Relaxed crystal structures

Ca3GeN (Pm-3m), relaxed in r2SCAN:
{"group": "Pm-3m", "cell": {"a": 4.798}, "sites": [["Ca", "3c", 0, 0.5, 0.5], ["Ge", "1a", 0, 0, 0], ["N", "1b", 0.5, 0.5, 0.5]]}

ScZn2Ge (P4/mmm), relaxed in r2SCAN:
{"group": "P4/mmm", "cell": {"a": 3.944, "c": 4.207}, "sites": [["Sc", "1a", 0, 0, 0], ["Zn", "2e", 0, 0.5, 0.5], ["Ge", "1c", 0.5, 0.5, 0]]}

Sc2PtGe (P21/m), relaxed in r2SCAN:
{"group": "P2_1/m", "cell": {"a": 5.45, "b": 4.182, "c": 7.165, "beta": 110.43}, "sites": [["Sc", "2e", 0.2042, 0.25, 0.4399], ["Sc", "2e", 0.2294, 0.25, 0.9139], ["Pt", "2e", 0.6499, 0.25, 0.2924], ["Ge", "2e", 0.6863, 0.25, 0.7918]]}

Sc2PtGe (Fm-3m), relaxed in r2SCAN:
{"group": "Fm-3m", "cell": {"a": 6.65}, "sites": [["Sc", "8c", 0.25, 0.25, 0.25], ["Pt", "4a", 0, 0, 0], ["Ge", "4b", 0.5, 0.5, 0.5]]}
